Relaxed structures from a DFT study of the aqueous oxidation of the Ge-Si bond of Ge(SiH3)(OH)2-SiH3 (a cluster model of SiGe) by H2O2; 1 further explicit water, multistep oxidation

They can include metastable forms and fragments. Learned potentials proposed many of the starting structures.

The reactants' complex (1 Ge, 12 H, 5 O and 2 Si atoms, singlet), relaxed in B3LYP-D4 in a continuum of water:
20
pbc="F F F"
O 1.484 0.224 -0.654
Ge -0.288 0.711 -0.592
O -0.696 0.855 1.192
Si -1.448 -1.279 -1.268
Si -0.542 2.858 -1.656
O 2.122 -2.142 0.432
O 2.367 -1.777 1.807
O -0.139 -1.363 2.684
H 2.097 0.949 -0.45
H -0.394 1.684 1.595
H -2.876 -0.946 -1.486
H -0.845 -1.779 -2.527
H -1.318 -2.292 -0.193
H -0.15 2.725 -3.08
H 0.336 3.838 -0.969
H -1.961 3.275 -1.55
H 1.938 -1.26 0.004
H 1.442 -1.675 2.173
H -0.744 -2.052 2.368
H -0.383 -0.554 2.168

The products' complex (1 Ge, 12 H, 5 O and 2 Si atoms, singlet), relaxed in B3LYP-D4 in a continuum of water:
20
pbc="F F F"
O 1.43 1.021 -0.104
Ge -0.117 0.614 -0.9
O 0.027 -1.008 -1.699
Si -0.892 2.398 -2.292
Si -1.459 0.354 2.004
O -1.293 0.159 0.378
O 2.281 -1.021 1.493
O 0.965 -2.928 0.037
H 1.767 0.293 0.485
H 0.546 -0.979 -2.52
H -1.011 3.604 -1.441
H 0.097 2.6 -3.375
H -2.207 1.993 -2.837
H -1.184 1.758 2.402
H -2.855 0.004 2.357
H -0.529 -0.538 2.743
H 1.804 -1.77 1.054
H 1.849 -0.923 2.355
H 0.579 -2.301 -0.62
H 0.201 -3.33 0.479

An intermediate (1 Ge, 12 H, 5 O and 2 Si atoms, singlet), relaxed in B3LYP-D4 in a continuum of water:
20
pbc="F F F"
O -2.731 0.381 0.776
Ge -0.996 -0.054 0.438
O -1.065 0.17 -1.563
Si -0.985 -2.459 0.645
Si 0.591 1.717 1.077
O 1.921 0.701 0.187
O 1.974 -0.675 0.654
O 1.336 0.268 -2.381
H -2.836 1.336 0.921
H -1.631 -0.449 -2.057
H -0.025 -3.019 -0.336
H -2.34 -3.016 0.395
H -0.554 -2.801 2.023
H -0.606 2.532 1.607
H 1.106 2.785 0.159
H 1.239 1.475 2.399
H 2.508 -0.608 1.466
H 1.532 1.044 -2.93
H 1.69 0.483 -1.471
H -0.128 0.191 -2.009

An intermediate (1 Ge, 12 H, 5 O and 2 Si atoms, singlet), relaxed in B3LYP-D4 in a continuum of water:
20
pbc="F F F"
O 0.361 -2.114 -0.228
Ge 1.898 -1.757 0.85
O 2.71 -0.331 -0.502
Si 0.82 0.099 2.127
Si -2.721 0.756 0.071
O -1.49 0.443 -1.048
O -1.602 -0.954 -1.435
O 1.051 1.288 -1.688
H 0.495 -2.946 -0.709
H 2.066 0.297 -0.973
H 0.129 1.166 1.345
H -0.188 -0.443 3.087
H 1.845 0.795 2.964
H -2.562 -0.115 1.254
H -2.516 2.184 0.395
H -4.033 0.521 -0.571
H -0.814 -1.377 -0.942
H 0.131 1.044 -1.437
H 1.171 2.195 -1.367
H 3.25 -0.749 -1.193
